Relaxed structures: Pnma Ca3SiO(100) on P31c Si3N4(10-10)

2 cells of Ca3SiO(100) on 3 of Si3N4(10-10), with [010] along [1-213]; the film is strained by +3.5% and +1.1% in the plane and −0.8% along its normal. The learned potential PET-MAD placed the film on the substrate, for up to three pairs of terminations. DFT then relaxed up to 6 Å on each side of the interface, with the rest of the substrate held and the rest of the film rigid, and the same atoms of each slab alone.

The strained slab of Pnma Ca3SiO(100) alone (84 Ca, 28 O and 28 Si atoms), relaxed in r2SCAN+rVV10:
140
Lattice="5.6136 7.7442 0 -11.2272 7.7442 0 0 0 35.84" pbc="T T F"
Ca -3.259 3.928 6.859
Ca -8.873 7.8 6.859
Ca -0.427 7.845 6.859
Ca -6.04 11.717 6.859
O -1.655 2.799 8.083
O -7.268 6.671 8.083
O 1.175 6.707 8.081
Ca 2.863 8.427 8.09
O -4.439 10.579 8.081
Ca -2.751 12.299 8.09
Ca -0.126 4.682 8.162
Si -2.711 6.486 8.207
Ca -5.74 8.554 8.162
Si -8.326 10.358 8.206
Si 0.05 10.395 8.236
Si -5.563 14.267 8.236
Ca 0.136 1.712 9.421
Ca 2.829 5.447 9.427
Ca -5.477 5.585 9.421
Ca -2.785 9.319 9.427
Ca -2.795 3.475 9.94
Ca -8.409 7.347 9.94
Ca 0.146 7.542 9.937
Ca -5.468 11.414 9.937
Si -0.051 4.635 11.327
Si -5.665 8.507 11.327
O -4.298 4.65 11.36
Ca -2.742 6.489 11.358
O -9.912 8.522 11.36
O -1.486 8.53 11.364
Si 2.751 8.481 11.396
Ca -8.356 10.361 11.358
Ca -0.284 10.597 11.371
O -7.1 12.402 11.364
Si -2.863 12.353 11.396
Ca -5.898 14.469 11.371
Ca -0.046 1.945 12.905
Ca 2.534 5.513 12.906
Ca -5.659 5.817 12.905
Ca -3.08 9.385 12.906
Ca -3.08 3.58 13.064
Ca -8.694 7.452 13.064
Ca -0.044 7.75 13.06
Ca -5.658 11.622 13.06
O -1.489 2.714 14.631
Ca -0.313 4.802 14.636
O -7.103 6.586 14.631
Si -2.895 6.578 14.6
O 1.316 6.587 14.63
Ca 2.947 8.375 14.622
Ca -5.926 8.675 14.636
Si -8.509 10.45 14.6
O -4.298 10.459 14.63
Ca -2.667 12.247 14.622
Si -0.076 10.472 14.659
Si -5.689 14.344 14.659
Ca 0.1 1.854 16.197
Ca 2.677 5.427 16.201
Ca -5.514 5.726 16.197
Ca -2.937 9.299 16.201
Ca -2.935 3.488 16.352
Ca -8.549 7.36 16.352
Ca 0.1 7.664 16.352
Ca -5.514 11.537 16.352
O -4.299 4.652 17.922
Si -0.076 4.665 17.889
Ca -2.668 6.439 17.927
O -9.912 8.524 17.922
Si -5.69 8.537 17.889
O -1.49 8.523 17.922
Ca -8.281 10.311 17.927
Ca -0.313 10.611 17.914
O -7.103 12.395 17.922
Ca -5.927 14.483 17.914
Si 2.718 8.512 17.95
Si -2.896 12.384 17.95
Ca -0.046 1.945 19.487
Ca 2.534 5.513 19.488
Ca -5.659 5.817 19.487
Ca -3.08 9.385 19.488
Ca -3.08 3.58 19.646
Ca -8.694 7.452 19.646
Ca -0.044 7.75 19.642
Ca -5.658 11.622 19.642
O -1.489 2.714 21.213
Ca -0.313 4.802 21.218
O -7.103 6.586 21.213
Si -2.895 6.578 21.183
O 1.316 6.587 21.213
Ca 2.947 8.375 21.204
Ca -5.926 8.675 21.218
Si -8.509 10.45 21.183
O -4.298 10.459 21.213
Si -0.076 10.472 21.241
Ca -2.667 12.247 21.204
Si -5.689 14.344 21.241
Ca 0.1 1.854 22.779
Ca 2.677 5.427 22.783
Ca -5.514 5.726 22.779
Ca -2.937 9.299 22.783
Ca -2.935 3.488 22.935
Ca -8.549 7.36 22.935
Ca 0.1 7.664 22.935
Ca -5.514 11.537 22.935
Si -0.104 4.694 24.412
Si -5.718 8.566 24.412
O -4.298 4.654 24.473
Ca -2.666 6.43 24.465
O -9.911 8.526 24.473
O -1.492 8.519 24.47
Si 2.695 8.538 24.493
Ca -8.279 10.302 24.465
Ca -0.256 10.571 24.485
O -7.106 12.391 24.47
Si -2.918 12.41 24.493
Ca -5.87 14.443 24.485
Ca -0.162 1.991 25.88
Ca 2.466 5.601 25.883
Ca -5.775 5.863 25.88
Ca -3.148 9.473 25.883
Ca -3.159 3.715 26.434
Ca -8.773 7.587 26.434
Ca -0.2 7.76 26.422
Ca -5.814 11.632 26.422
Si -3.024 6.646 27.582
Ca 2.787 8.48 27.649
Si -8.638 10.518 27.582
Si -0.274 10.57 27.636
Ca -2.827 12.352 27.649
Si -5.888 14.442 27.636
O -1.333 2.648 27.744
O -6.947 6.521 27.744
O 1.44 6.47 27.745
O -4.174 10.342 27.745
Ca -0.272 4.775 27.751
Ca -5.886 8.647 27.751
Ca 0.265 1.528 28.972
Ca 3.024 5.336 28.972
Ca -5.348 5.4 28.972
Ca -2.59 9.208 28.972

The interface (84 Ca, 144 N, 28 O and 136 Si atoms), relaxed in r2SCAN+rVV10:
392
Lattice="5.6136 7.7442 0 -11.2272 7.7442 0 0 0 56" pbc="T T F"
Si -0.043 0.753 6.739
Si -5.657 8.497 6.739
Si -0.043 8.497 6.739
N -9.63 8.797 6.881
N -4.016 8.797 6.881
N 1.598 8.797 6.881
N -3.425 3.832 7.016
N 2.188 3.832 7.016
N -3.425 11.576 7.016
N -1.338 1.631 7.211
N -5.534 6.882 7.23
N 0.08 6.882 7.23
N -6.952 9.376 7.211
N -1.338 9.376 7.211
N -5.534 14.626 7.23
Si -2.974 2.337 7.363
Si -8.588 10.081 7.363
Si -2.974 10.081 7.363
N -8.276 6.314 7.587
N -2.663 6.314 7.587
N 2.951 6.314 7.587
Si -9.547 7.311 7.841
Si -3.933 7.311 7.841
Si 1.681 7.311 7.841
Si -2.955 4.718 8.331
Si 2.659 4.718 8.331
Si -6.773 6.425 8.35
Si -1.159 6.425 8.35
Si 4.455 6.425 8.35
Si -2.955 12.462 8.331
Si -1.208 1.581 9.029
N -6.881 4.861 9.026
N -1.267 4.861 9.026
Si -6.821 9.325 9.029
Si -1.208 9.325 9.029
N -6.881 12.605 9.026
N -2.721 2.305 9.18
N -8.334 10.049 9.18
N -2.721 10.049 9.18
N 0.167 2.429 9.518
N -9.642 7.73 9.511
N -6.766 7.704 9.524
N -4.028 7.73 9.511
N -1.152 7.704 9.524
N 1.585 7.73 9.511
N 4.462 7.704 9.524
N -5.447 10.174 9.518
N 0.167 10.174 9.518
N -4.146 4.974 9.644
N 1.467 4.974 9.644
N -4.146 12.718 9.644
Si -5.645 4.106 9.955
Si -0.031 4.106 9.955
Si -9.627 9.355 10.042
Si -4.014 9.355 10.042
Si 1.6 9.356 10.042
Si -5.645 11.85 9.955
Si -3.997 6.413 10.594
Si 1.617 6.413 10.594
Si -3.997 14.157 10.594
Si -6.785 7.4 11.197
Si -1.172 7.4 11.197
Si 4.442 7.4 11.197
N -8.209 6.502 11.593
N -5.39 6.506 11.616
N -2.595 6.502 11.593
N 0.223 6.506 11.616
N 3.018 6.502 11.593
N -5.39 14.25 11.616
N -0.316 3.872 11.688
N -5.929 11.616 11.688
N -0.316 11.616 11.688
N -9.697 9.431 11.763
N -4.083 9.431 11.763
N 1.53 9.431 11.763
N -1.277 1.158 12.068
N -6.89 8.902 12.068
N -1.277 8.902 12.068
Si -0.001 2.301 12.339
Si -5.615 10.045 12.339
Si -0.001 10.045 12.339
Si -5.615 5.221 12.723
Si -0.001 5.221 12.723
Si -5.615 12.966 12.723
Si -8.422 9.093 12.888
Si -2.808 9.093 12.888
Si 2.806 9.093 12.888
Si -8.422 6.173 13.272
Si -2.808 6.173 13.272
Si 2.806 6.173 13.272
N -4.083 5.03 13.543
N 1.53 5.03 13.543
N -4.083 12.774 13.543
N -6.89 5.559 13.848
N -1.277 5.559 13.848
N -6.89 13.303 13.848
N -8.736 7.744 13.923
N -3.123 7.744 13.923
N 2.491 7.744 13.923
N -2.589 2.628 14.046
N 0.218 2.664 14.025
N -8.203 10.372 14.046
N -5.396 10.409 14.025
N -2.589 10.372 14.046
N 0.218 10.409 14.025
Si -3.973 3.558 14.459
Si 1.64 3.558 14.459
Si -3.973 11.303 14.459
Si -1.166 2.557 15.037
Si -6.78 10.301 15.037
Si -1.166 10.301 15.037
Si -6.78 5.501 15.581
Si -1.166 5.501 15.581
Si -8.422 7.966 15.609
Si -2.808 7.966 15.609
Si 2.806 7.966 15.609
Si -6.78 13.245 15.581
N -1.277 1.028 15.854
N -6.89 8.772 15.854
N -1.277 8.772 15.854
N -8.203 6.324 16.138
N -2.589 6.324 16.138
N 3.025 6.324 16.138
N -3.97 3.872 16.159
N -1.163 3.872 16.159
N 1.644 3.872 16.159
N -5.396 6.324 16.18
N 0.218 6.324 16.18
N -6.777 11.616 16.159
N -3.97 11.616 16.159
N -1.163 11.616 16.159
N -5.396 14.068 16.18
N -9.697 8.772 16.464
N -4.083 8.772 16.464
N 1.53 8.772 16.464
Si -0.001 0.222 16.708
Si -3.973 5.501 16.737
Si 1.64 5.501 16.737
Si -5.615 7.966 16.708
Si -0.001 7.966 16.708
Si -3.973 13.245 16.737
Si 1.64 2.557 17.28
Si -3.973 10.301 17.28
Si 1.64 10.301 17.28
Si -1.166 3.558 17.858
Si -6.78 11.303 17.858
Si -1.166 11.303 17.858
N 0.218 2.628 18.272
N -2.589 2.664 18.293
N -8.203 10.409 18.293
N -5.396 10.372 18.272
N -2.589 10.409 18.293
N 0.218 10.372 18.272
N -5.929 7.744 18.394
N -0.316 7.744 18.394
N 5.298 7.744 18.394
N -4.083 5.559 18.47
N 1.53 5.559 18.47
N -4.083 13.303 18.47
N -6.89 5.03 18.775
N -1.277 5.03 18.775
N -6.89 12.774 18.775
Si -5.615 6.173 19.045
Si -0.001 6.173 19.045
Si -5.615 13.917 19.045
Si -0.001 1.349 19.429
Si -5.615 9.093 19.429
Si -0.001 9.093 19.429
Si -2.808 5.221 19.595
Si 2.806 5.221 19.595
Si -2.808 12.966 19.595
Si -2.808 2.301 19.979
Si -8.422 10.045 19.979
Si -2.808 10.045 19.979
N -9.697 8.902 20.249
N -4.083 8.902 20.249
N 1.53 8.902 20.249
N -1.254 1.728 20.554
N -3.116 3.875 20.645
N -6.861 9.485 20.566
N -1.25 9.459 20.584
N 2.509 3.886 20.669
N -8.199 6.511 20.701
N -5.398 6.506 20.725
N -2.592 6.511 20.721
N 0.195 6.524 20.737
N 3.026 6.505 20.707
N -3.115 11.625 20.665
N -5.397 14.244 20.727
Si -9.589 7.407 21.133
Si 1.631 7.411 21.117
Si -3.982 7.411 21.152
Si -6.804 6.424 21.71
Si 4.425 6.416 21.715
Si -1.208 6.454 21.76
Si -1.181 1.64 22.274
Si -2.849 4.089 22.347
Si -6.774 9.397 22.298
Si -1.166 9.357 22.326
Si 2.777 4.108 22.388
Si -2.847 11.848 22.381
N -1.356 4.962 22.649
N -6.963 4.977 22.674
N -6.953 12.739 22.724
N -2.609 2.442 22.83
N -9.565 7.718 22.802
N -3.952 7.695 22.84
N 1.655 7.717 22.781
N 4.399 7.746 22.769
N -6.814 7.75 22.768
N -8.22 10.198 22.835
N -2.593 10.195 22.85
N -1.24 7.739 22.898
N 0.106 2.333 23.154
N -4.111 4.848 23.232
N 0.159 10.045 23.194
N -5.455 10.059 23.19
N 1.516 4.86 23.33
N -4.067 12.643 23.334
Si -9.578 9.327 23.369
Si -3.919 9.3 23.414
Si 1.698 9.292 23.418
Si -5.728 4.66 23.887
Si -0.187 4.722 23.917
Si 1.604 6.478 23.946
Si -3.917 6.391 23.991
Si -5.725 12.483 23.996
Si -3.937 14.234 24.012
Si 4.38 7.323 24.42
Si -6.767 7.377 24.434
Si -1.304 7.321 24.637
N -5.501 6.287 24.751
N 0.099 6.321 24.76
N -5.491 14.114 24.787
Si -0.171 2.239 24.942
N 2.877 6.736 25.044
Si -5.708 10.042 24.982
Si -0.052 9.955 24.973
N -2.688 6.49 25.113
N -8.285 6.838 25.111
N -9.741 9.323 25.101
N 1.542 9.236 25.187
N -4.021 9.421 25.18
N -0.52 3.819 25.328
N -0.513 11.514 25.29
N -1.299 1.012 25.412
N -6.799 8.817 25.36
N -6.104 11.591 25.38
N -1.259 8.861 25.555
Si -8.418 8.511 26.028
Si 2.695 8.2 26.103
Si -2.648 9.815 26.184
Ca 1.504 4.693 26.456
Ca -7.178 5.261 26.677
Ca -3.952 7.271 26.905
Ca -10.987 7.903 27.05
Ca -2.334 4.342 27.071
Ca -5.782 12.343 27.61
Ca 0.111 9.056 28.133
Si 2.654 7.155 28.249
O -4.101 3.045 28.321
O -2.165 6.311 28.259
Si -2.786 10.534 28.289
O -4.628 14.211 28.504
O -7.061 10.82 28.644
Si 0.176 2.841 28.667
Si -6.065 6.936 28.843
Ca -8.341 8.955 28.826
Ca -0.454 5.722 29.713
Ca -2.704 2.164 29.813
Ca -5.324 4.204 29.78
Ca 2.766 4.208 29.875
Ca -3.099 13.414 29.939
Ca -3.147 7.355 29.961
Ca -5.548 9.905 29.957
Ca 5.399 7.534 30.074
O 1.289 4.95 31.626
Ca 2.55 6.925 31.622
Si -0.119 8.726 31.609
Ca -2.6 10.488 31.648
Ca -0.159 3.023 31.669
Ca -6.029 6.97 31.732
O 4.074 8.745 31.664
O -4.29 8.775 31.653
O -1.569 12.58 31.679
Si -2.868 4.82 31.821
Si -8.589 8.723 31.835
Si -5.797 12.649 31.779
Ca 0.024 0.176 33.187
Ca 2.604 3.744 33.186
Ca -5.589 4.048 33.187
Ca -3.009 7.616 33.186
Ca 0.025 5.981 33.344
Ca 2.603 9.555 33.341
Ca -5.589 9.853 33.344
Ca -3.011 13.427 33.341
Si -0.16 2.983 34.881
Ca -2.742 4.759 34.917
O -1.566 6.847 34.911
Si 2.634 6.833 34.939
Si -5.773 6.855 34.881
Ca -8.356 8.631 34.917
Ca -0.388 8.93 34.903
O -7.18 10.719 34.911
Si -2.979 10.705 34.939
O 1.243 10.718 34.911
Ca -6.002 12.803 34.903
O -4.371 14.59 34.911
Ca -0.119 0.262 36.481
Ca 2.458 3.835 36.477
Ca -5.732 4.134 36.481
Ca -3.155 7.707 36.477
Ca -0.12 6.073 36.633
Ca 2.459 9.641 36.633
Ca -5.733 9.945 36.633
Ca -3.155 13.513 36.633
Ca -0.388 3.122 38.208
Si -2.979 4.896 38.17
O 1.244 4.91 38.202
Ca 2.872 6.695 38.195
Ca -6.001 6.994 38.208
Si -8.592 8.768 38.17
O -4.37 8.782 38.202
Si -0.16 8.793 38.231
O 4.048 8.783 38.203
Ca -2.742 10.567 38.195
Si -5.773 12.665 38.231
O -1.565 12.655 38.203
Ca 0.024 0.176 39.769
Ca 2.604 3.744 39.768
Ca -5.589 4.048 39.769
Ca -3.009 7.616 39.768
Ca 0.025 5.981 39.927
Ca 2.603 9.555 39.923
Ca -5.589 9.853 39.927
Ca -3.011 13.427 39.923
Si -0.16 2.983 41.463
Ca -2.742 4.759 41.499
O -1.566 6.847 41.493
Si 2.634 6.833 41.521
Si -5.773 6.855 41.463
Ca -8.356 8.631 41.499
Ca -0.388 8.93 41.485
O -7.18 10.719 41.493
Si -2.979 10.705 41.521
O 1.243 10.718 41.493
Ca -6.002 12.803 41.485
O -4.371 14.59 41.493
Ca -0.119 0.262 43.064
Ca 2.458 3.835 43.059
Ca -5.732 4.134 43.064
Ca -3.155 7.707 43.059
Ca -0.12 6.073 43.215
Ca 2.459 9.641 43.215
Ca -5.733 9.945 43.215
Ca -3.155 13.513 43.215
O 1.222 4.922 44.744
Ca 2.885 6.676 44.733
O -4.392 8.794 44.744
O 4.027 8.789 44.74
Ca -2.729 10.548 44.733
O -1.586 12.661 44.74
Ca -0.342 3.089 44.775
Si -3.021 4.938 44.761
Ca -5.955 6.961 44.775
Si -8.635 8.81 44.761
Si -0.188 8.831 44.758
Si -5.802 12.703 44.758
Ca -0.142 6.105 46.263
Ca 2.44 9.659 46.259
Ca -5.756 9.977 46.263
Ca -3.174 13.531 46.259
Ca -0.179 0.228 46.607
Ca 2.461 3.906 46.619
Ca -5.793 4.1 46.607
Ca -3.153 7.778 46.619
Si -0.307 3.047 47.913
Si -5.92 6.919 47.913
Si 2.568 6.863 47.874
Si -3.045 10.735 47.874
Ca -2.871 4.847 47.982
Ca -8.485 8.719 47.982
O -1.366 6.745 48.08
Ca -0.354 8.917 48.12
O -6.98 10.618 48.08
O 1.411 10.567 48.078
Ca -5.968 12.789 48.12
O -4.203 14.44 48.078
Ca 0.255 5.598 49.288
Ca 3.034 9.416 49.282
Ca -5.358 9.47 49.288
Ca -2.58 13.288 49.282

The strained slab of Pnma Ca3SiO(100) alone (84 Ca, 28 O and 28 Si atoms), relaxed in r2SCAN+rVV10:
140
Lattice="5.6136 7.7442 0 -11.2272 7.7442 0 0 0 35.84" pbc="T T F"
Ca 2.254 4.193 6.822
Ca -3.361 8.065 6.822
Ca 5.084 8.103 6.824
Ca -0.529 11.975 6.824
Ca -2.791 4.769 8.014
O -1.739 6.918 8.032
Ca -8.405 8.642 8.015
O -7.351 10.79 8.032
O 1.089 10.822 8.032
O -4.524 14.695 8.031
Ca -0.185 8.78 8.112
Ca -5.797 12.651 8.111
Si -0.037 2.904 8.219
Si 2.82 6.734 8.207
Si -5.651 6.776 8.219
Si -2.794 10.607 8.207
Ca 0.031 5.846 9.495
Ca 2.719 9.58 9.502
Ca -5.583 9.718 9.494
Ca -2.894 13.452 9.503
Ca -2.904 7.586 9.849
Ca -8.516 11.459 9.85
Ca -5.558 3.933 9.851
Ca -11.173 7.804 9.85
Si -2.905 4.82 11.336
Ca 2.825 6.712 11.344
Si -8.52 8.692 11.336
Si -0.084 8.712 11.33
Ca -2.788 10.584 11.344
Si -5.698 12.584 11.33
Ca -0.336 3.08 11.376
O 1.288 4.862 11.361
Ca -5.95 6.953 11.377
O -4.326 8.734 11.361
O 4.096 8.739 11.366
O -1.518 12.611 11.366
Ca 0.047 0.143 12.905
Ca 2.627 3.712 12.903
Ca -5.566 4.016 12.905
Ca -2.986 7.584 12.903
Ca 0.048 5.949 13.062
Ca 2.626 9.523 13.059
Ca -5.566 9.821 13.062
Ca -2.988 13.395 13.059
Si -0.137 2.951 14.599
Ca -2.719 4.726 14.634
Si -5.75 6.823 14.599
O -1.543 6.814 14.629
Ca -8.333 8.598 14.634
Ca -0.365 8.898 14.62
O -7.157 10.687 14.629
O 1.266 10.686 14.629
Ca -5.979 12.77 14.62
O -4.348 14.558 14.629
Si 2.657 6.8 14.657
Si -2.956 10.672 14.657
Ca -0.096 0.229 16.199
Ca 2.481 3.803 16.195
Ca -5.709 4.101 16.199
Ca -3.132 7.675 16.195
Ca -0.097 6.041 16.351
Ca 2.482 9.608 16.351
Ca -5.71 9.913 16.351
Ca -3.132 13.48 16.351
Ca -0.365 3.089 17.925
Si -2.956 4.863 17.887
O 1.267 4.877 17.92
Ca 2.895 6.662 17.913
Ca -5.978 6.962 17.925
Si -8.569 8.736 17.887
O -4.347 8.749 17.92
Si -0.137 8.76 17.948
O 4.071 8.75 17.92
Ca -2.719 10.534 17.913
Si -5.75 12.632 17.948
O -1.543 12.622 17.92
Ca 0.047 0.143 19.487
Ca 2.627 3.712 19.486
Ca -5.566 4.016 19.487
Ca -2.986 7.584 19.486
Ca 0.048 5.949 19.644
Ca 2.626 9.523 19.641
Ca -5.566 9.821 19.644
Ca -2.988 13.395 19.641
Si -0.137 2.951 21.181
Ca -2.719 4.726 21.216
Si -5.75 6.823 21.181
O -1.543 6.814 21.211
Si 2.657 6.8 21.239
Ca -8.333 8.598 21.216
Ca -0.365 8.898 21.203
O -7.157 10.687 21.211
Si -2.956 10.672 21.239
O 1.266 10.686 21.211
Ca -5.979 12.77 21.203
O -4.348 14.558 21.211
Ca -0.096 0.229 22.781
Ca 2.481 3.803 22.777
Ca -5.709 4.101 22.781
Ca -3.132 7.675 22.777
Ca -0.097 6.041 22.933
Ca 2.482 9.608 22.933
Ca -5.71 9.913 22.933
Ca -3.132 13.48 22.933
Ca -0.319 3.057 24.492
Si -2.998 4.906 24.478
O 1.245 4.889 24.462
Ca 2.908 6.644 24.451
Ca -5.932 6.929 24.492
Si -8.612 8.778 24.478
O -4.369 8.761 24.462
Si -0.165 8.798 24.475
O 4.05 8.757 24.457
Ca -2.706 10.516 24.451
O -1.563 12.629 24.457
Si -5.779 12.67 24.475
Ca -0.119 6.072 25.981
Ca 2.463 9.626 25.977
Ca -5.733 9.944 25.981
Ca -3.151 13.498 25.977
Ca -0.156 0.195 26.325
Ca 2.484 3.873 26.337
Ca -5.77 4.067 26.325
Ca -3.13 7.745 26.337
Si -0.284 3.015 27.63
Si 2.591 6.83 27.592
Si -5.897 6.887 27.63
Si -3.022 10.703 27.592
Ca -2.848 4.814 27.699
Ca -8.462 8.686 27.699
O -1.343 6.713 27.797
Ca -0.331 8.884 27.838
O 1.434 10.535 27.796
O -6.957 10.585 27.797
Ca -5.945 12.757 27.838
O -4.18 14.407 27.796
Ca 0.278 5.566 29.005
Ca -5.335 9.438 29.005
Ca 3.057 9.383 29
Ca -2.557 13.255 29
